Relaxed structures: R-3m NaYS2(0001) on P63/mmc BaAgP(0001)

8 cells of NaYS2(0001) on 6 of BaAgP(0001), with [1-210] along [1-100]; the film is strained by −1.9% and −1.9% in the plane and +1.4% along its normal. The learned potential PET-MAD placed the film on the substrate, for up to three pairs of terminations. DFT then relaxed up to 6 Å on each side of the interface, with the rest of the substrate held and the rest of the film rigid, and the same atoms of each slab alone.

The interface (30 Ag, 30 Ba, 24 Na, 30 P, 48 S and 24 Y atoms), relaxed in r2SCAN+rVV10:
186
Lattice="0 7.7661 0 -13.4512 0 0 0 0 56" pbc="T T F"
Ba -8.97 0.079 7.12
Ba -4.486 0.079 7.12
Ba -0.002 0.079 7.12
Ag -8.97 5.013 8.763
Ag -4.486 5.013 8.763
Ag -0.002 5.013 8.763
P -11.21 6.474 8.814
P -6.726 6.474 8.814
P -2.243 6.474 8.814
Ag -11.209 1.42 9.021
Ag -6.725 1.42 9.021
Ag -2.241 1.42 9.021
P -8.968 2.541 9.162
P -4.484 2.541 9.162
P -0.001 2.541 9.162
Ba -11.211 3.928 11.155
Ba -6.728 3.928 11.155
Ba -2.244 3.928 11.155
Ba -8.97 7.725 11.182
Ba -4.487 7.725 11.182
Ba -0.003 7.725 11.182
P -11.209 1.294 13.388
P -6.726 1.294 13.388
P -2.242 1.294 13.388
Ag -8.967 2.589 13.388
Ag -4.484 2.589 13.388
Ag 0 2.589 13.388
P -8.967 5.177 13.388
P -4.484 5.177 13.388
P 0 5.177 13.388
Ag -11.209 6.472 13.388
Ag -6.726 6.472 13.388
Ag -2.242 6.472 13.388
Ba -8.967 0 15.604
Ba -4.484 0 15.604
Ba 0 0 15.604
Ba -11.209 3.883 15.604
Ba -6.726 3.883 15.604
Ba -2.242 3.883 15.604
Ag -11.209 1.294 17.82
Ag -6.726 1.294 17.82
Ag -2.242 1.294 17.82
P -8.967 2.589 17.82
P -4.484 2.589 17.82
P 0 2.589 17.82
Ag -8.967 5.177 17.82
Ag -4.484 5.177 17.82
Ag 0 5.177 17.82
P -11.209 6.472 17.82
P -6.726 6.472 17.82
P -2.242 6.472 17.82
Ba -8.967 0 20.036
Ba -4.484 0 20.036
Ba 0 0 20.036
Ba -11.209 3.883 20.036
Ba -6.726 3.883 20.036
Ba -2.242 3.883 20.036
P -11.209 1.294 22.252
P -6.726 1.294 22.252
P -2.242 1.294 22.252
Ag -8.967 2.589 22.252
Ag -4.484 2.589 22.252
Ag 0 2.589 22.252
P -8.967 5.177 22.252
P -4.484 5.177 22.252
P 0 5.177 22.252
Ag -11.209 6.472 22.252
Ag -6.726 6.472 22.252
Ag -2.242 6.472 22.252
Ba -4.47 0.028 24.449
Ba -11.217 3.833 24.49
Ba -6.731 3.9 24.45
Ba -2.224 3.885 24.476
Ba -8.942 7.742 24.473
Ba -0.029 7.732 24.474
Ag -11.224 1.03 26.589
P -8.926 2.542 26.579
P -11.238 6.336 26.64
P -2.23 6.489 26.612
Ag -6.676 1.301 26.669
Ag -2.248 1.302 26.726
P -0.011 2.535 26.728
P -4.484 2.62 26.703
Ag -9.02 5.217 26.747
Ag -4.505 5.277 26.652
P -6.731 6.5 26.683
Ag -13.422 5.162 26.81
Na -4.34 0.032 28.386
Ba -6.816 3.987 28.71
Ba -2.338 4.045 28.747
Na -0.464 0.059 28.796
Ba -11.07 2.958 28.839
Na -7.622 0.262 29.146
Na -10.73 6.499 29.389
S -5.133 0.509 31.018
S -11.831 0.589 31.046
S -8.476 2.446 31.014
S -8.457 6.264 31.023
S -4.966 4.375 31.1
S -1.709 6.298 31.084
S -1.666 2.41 31.183
S -11.833 4.507 31.213
Y -9.56 0.503 32.595
Y -2.869 0.483 32.559
Y -6.178 2.432 32.592
Y -6.176 6.32 32.565
Y -12.932 2.482 32.69
Y -9.551 4.392 32.659
Y -2.808 4.381 32.708
Y -12.968 6.403 32.667
S -7.322 0.492 34.12
S -7.301 4.386 34.142
S -0.627 0.539 34.199
S -10.653 2.432 34.176
S -3.974 2.418 34.172
S -0.571 4.426 34.233
S -3.975 6.339 34.172
S -10.67 6.36 34.169
Na -11.802 0.513 35.962
Na -5.076 0.513 35.962
Na -8.439 2.455 35.962
Na -1.713 2.455 35.962
Na -11.802 4.396 35.962
Na -5.076 4.396 35.962
Na -8.439 6.338 35.962
Na -1.713 6.338 35.962
S -9.559 0.515 37.741
S -2.834 0.515 37.741
S -12.922 2.456 37.741
S -6.197 2.456 37.741
S -9.559 4.398 37.741
S -2.834 4.398 37.741
S -12.922 6.339 37.741
S -6.197 6.339 37.741
Y -7.317 0.513 39.286
Y -0.592 0.513 39.286
Y -10.68 2.455 39.286
Y -3.955 2.455 39.286
Y -7.317 4.396 39.286
Y -0.592 4.396 39.286
Y -10.68 6.338 39.286
Y -3.955 6.338 39.286
S -11.802 0.513 40.832
S -5.076 0.513 40.832
S -8.439 2.455 40.832
S -1.714 2.455 40.832
S -11.802 4.396 40.832
S -5.076 4.396 40.832
S -8.439 6.338 40.832
S -1.714 6.338 40.832
Na -9.56 0.513 42.61
Na -2.834 0.513 42.61
Na -12.923 2.455 42.61
Na -6.197 2.455 42.61
Na -9.56 4.396 42.61
Na -2.834 4.396 42.61
Na -12.923 6.338 42.61
Na -6.197 6.338 42.61
S -7.329 0.531 44.4
S -0.583 0.497 44.394
S -10.672 2.439 44.394
S -3.966 2.473 44.4
S -7.309 4.381 44.394
S -0.603 4.414 44.4
S -3.946 6.322 44.394
S -10.692 6.356 44.4
Y -5.068 0.498 45.913
Y -1.706 2.44 45.913
Y -11.794 4.381 45.913
Y -8.431 6.323 45.913
Y -11.813 0.534 45.96
Y -8.45 2.475 45.96
Y -5.088 4.417 45.96
Y -1.725 6.358 45.96
S -9.558 0.509 47.507
S -2.837 0.514 47.46
S -12.926 2.456 47.46
S -6.196 2.45 47.507
S -9.563 4.397 47.46
S -2.833 4.392 47.507
S -12.921 6.333 47.507
S -6.2 6.339 47.46
Na -7.304 0.489 48.884
Na -3.941 2.43 48.884
Na -0.578 4.372 48.884
Na -10.667 6.313 48.884

The strained slab of R-3m NaYS2(0001) alone (24 Na, 48 S and 24 Y atoms), relaxed in r2SCAN+rVV10:
96
Lattice="0 7.7661 0 -13.4512 0 0 0 0 33.6" pbc="T T F"
Na -7.302 0.615 7.202
Na -0.585 0.608 7.198
Na -10.672 6.185 7.2
Na -3.949 6.184 7.198
S -11.781 0.462 8.571
S -5.054 0.461 8.58
S -8.448 2.444 8.64
S -1.723 2.443 8.64
S -11.81 4.347 8.64
S -5.088 4.348 8.641
S -8.417 6.333 8.576
S -1.694 6.333 8.575
Y -12.918 2.435 10.136
Y -6.191 2.436 10.141
Y -9.554 4.354 10.133
Y -2.829 4.353 10.135
Y -9.551 0.504 10.17
Y -2.823 0.504 10.173
Y -12.911 6.284 10.168
Y -6.188 6.284 10.174
S -7.306 0.483 11.694
S -0.579 0.482 11.691
S -10.683 2.432 11.7
S -3.955 2.432 11.703
S -7.32 4.362 11.704
S -0.592 4.363 11.7
S -10.668 6.311 11.691
S -3.942 6.312 11.694
Na -11.797 0.484 13.48
Na -5.071 0.484 13.48
Na -8.434 2.426 13.48
Na -1.708 2.426 13.48
Na -11.797 4.367 13.48
Na -5.071 4.367 13.48
Na -8.434 6.309 13.48
Na -1.708 6.309 13.48
S -9.554 0.486 15.259
S -2.829 0.486 15.259
S -12.917 2.428 15.259
S -6.191 2.428 15.259
S -9.554 4.369 15.259
S -2.829 4.369 15.259
S -12.917 6.311 15.259
S -6.191 6.311 15.259
Y -7.312 0.485 16.804
Y -0.587 0.485 16.804
Y -10.675 2.426 16.804
Y -3.95 2.426 16.804
Y -7.312 4.368 16.804
Y -0.587 4.368 16.804
Y -10.675 6.309 16.804
Y -3.95 6.309 16.804
S -11.797 0.484 18.35
S -5.071 0.484 18.35
S -8.434 2.426 18.35
S -1.709 2.426 18.35
S -11.797 4.367 18.35
S -5.071 4.367 18.35
S -8.434 6.309 18.35
S -1.709 6.309 18.35
Na -9.555 0.484 20.128
Na -2.829 0.484 20.128
Na -12.918 2.426 20.128
Na -6.192 2.426 20.128
Na -9.555 4.367 20.128
Na -2.829 4.367 20.128
Na -12.918 6.309 20.128
Na -6.192 6.309 20.128
S -7.324 0.502 21.918
S -0.578 0.469 21.912
S -10.667 2.41 21.912
S -3.961 2.444 21.918
S -7.304 4.352 21.912
S -0.598 4.386 21.918
S -10.687 6.327 21.918
S -3.941 6.293 21.912
Y -5.063 0.469 23.431
Y -1.701 2.411 23.431
Y -11.789 4.352 23.431
Y -8.426 6.294 23.431
Y -11.808 0.505 23.478
Y -8.445 2.446 23.478
Y -5.083 4.388 23.478
Y -1.72 6.329 23.478
S -9.553 0.48 25.025
S -2.833 0.486 24.978
S -12.921 2.427 24.978
S -6.191 2.421 25.025
S -9.558 4.369 24.978
S -2.828 4.363 25.025
S -12.916 6.304 25.025
S -6.195 6.31 24.978
Na -7.299 0.46 26.402
Na -3.936 2.402 26.402
Na -0.573 4.343 26.402
Na -10.662 6.285 26.402
